Relaxed surfaces of Be3Si2O7 (P21)

Miller indices refer to the conventional cell with roughly a = 5.5 Å, b = 4.5 Å, c = 16.7 Å, beta = 94.8°. A slab's termination, or an adsorbate's site, needn't be the most stable one. Unless it was free, the lattice is the bulk crystal's, which may come from another functional.

A (103) slab (36 Be, 84 O and 24 Si atoms), relaxed in r2SCAN:
144
Lattice="4.5484 0 0 0 24.7354 0 0 0 25.5795" pbc="T T F"
O 2.229 6.788 6.893
O 4.281 8.439 7.184
Be 2.818 8.121 7.286
O 2.397 14.293 7.348
O 0.326 15.867 7.647
O 2.216 21.694 7.707
Be 1.796 15.599 7.764
O 2.344 4.188 7.855
Si 1.919 5.767 8.039
O 4.281 23.264 8.013
O 2.054 11.677 8.129
Be 2.81 23.002 8.124
O 0.351 5.683 8.44
O 2.042 9.11 8.385
Si 2.691 13.178 8.401
Si 0.424 8.905 8.521
Be 0.532 11.669 8.475
O 2.563 19.092 8.52
O 4.307 12.994 8.658
Si 1.924 20.597 8.777
O 2.019 1.732 8.856
O 4.343 10.397 8.885
O 2.581 16.542 8.869
Be 4.085 19.085 8.87
Be 2.721 10.452 9.044
Si 4.203 16.318 8.997
O 0.308 20.411 9.03
Si 2.66 3.229 9.09
Be 0.501 1.752 9.231
O 2.023 23.935 9.232
O 0.275 17.826 9.327
O 4.269 3.086 9.352
Si 0.401 23.72 9.363
O 2.633 6.24 9.455
Be 1.897 17.904 9.459
O 4.321 0.491 9.684
Si 4.216 6.373 9.73
Be 2.699 0.562 9.818
O 0.108 7.931 9.808
O 2.031 13.488 9.887
Be 0.413 13.73 9.991
O 0.026 15.332 10.264
O 2.583 20.916 10.262
Be 4.203 21.146 10.365
O 2.004 3.594 10.552
O 0.042 22.735 10.635
Be 0.393 3.865 10.709
O 2.367 10.916 10.66
O 0.048 5.451 11.034
Be 2.689 12.598 11.072
O 2.244 18.392 11.07
O 4.311 12.775 11.189
O 2.359 1.066 11.402
Be 1.938 20.028 11.458
O 0.308 20.177 11.554
O 2.325 8.399 11.736
Be 2.665 2.72 11.786
Be 0.387 15.784 11.836
O 4.294 2.876 11.881
Si 1.979 9.972 11.922
O 2.027 15.841 11.969
Si 2.637 17.326 12.227
Be 4.235 23.188 12.209
O 0.41 10.077 12.285
O 2.594 23.247 12.337
O 4.263 17.219 12.409
O 2.018 13.271 12.455
Si 1.971 0.003 12.565
Be 0.406 5.876 12.59
Si 0.397 13.18 12.64
O 2.043 5.901 12.72
O 0.346 24.624 12.731
O 2.62 20.675 12.849
Si 2.671 7.384 12.94
O 4.317 14.663 12.86
Be 2.681 14.688 12.989
Si 4.246 20.561 13.014
O 4.292 7.293 13.124
O 1.989 3.345 13.17
O 0.319 22.052 13.243
O 2.684 10.487 13.294
Si 0.363 3.237 13.353
Be 1.961 22.112 13.371
O 4.301 4.722 13.611
Be 2.661 4.78 13.744
Si 4.253 10.592 13.658
O 2.019 17.688 13.699
O 0.051 12.165 13.843
Be 0.391 17.844 13.793
O 2.582 0.386 14.026
Be 4.212 0.536 14.122
O 0.085 19.497 14.178
O 2.037 7.788 14.391
O 4.519 2.171 14.509
Be 0.415 7.966 14.507
O 2.322 15.113 14.546
O 0.092 9.647 14.919
Be 2.668 16.699 14.871
O 2.316 22.564 14.945
O 4.278 16.97 15.027
Be 1.928 24.154 15.215
O 2.3 5.232 15.315
O 0.309 24.383 15.317
Be 2.687 6.834 15.588
O 4.305 7.076 15.692
O 2.382 12.632 15.772
Si 1.942 14.19 15.849
Be 0.425 20.002 15.762
O 2.047 20.072 15.896
Be 4.171 2.66 16.121
O 0.358 14.323 16.125
O 1.995 17.477 16.228
Si 2.675 21.579 16.216
O 2.549 2.737 16.253
Be 2.775 18.811 16.348
O 4.297 21.364 16.348
O 2.582 0.153 16.549
Be 0.447 10.112 16.535
Si 0.385 17.335 16.49
Si 1.929 4.245 16.582
Be 1.811 1.479 16.71
O 0.307 4.022 16.711
O 2.069 10.167 16.695
O 4.293 18.832 16.723
Si 4.198 24.702 16.802
O 2.032 7.57 16.921
O 0.289 1.472 17.06
Be 2.806 8.895 17.105
Si 2.698 11.659 17.059
O 2.625 14.881 17.14
Si 0.416 7.386 17.179
O 4.316 11.454 17.195
O 4.328 8.886 17.45
Si 4.193 14.797 17.54
Be 0.536 22.297 17.456
O 2.006 22.035 17.566
O 0.07 16.375 17.724
Be 4.07 4.964 17.815
O 2.6 4.696 17.932
O 4.49 23.605 17.873
O 0.123 6.271 18.231
Be 0.543 12.443 18.293
O 2.007 12.125 18.396
O 4.503 13.775 18.687
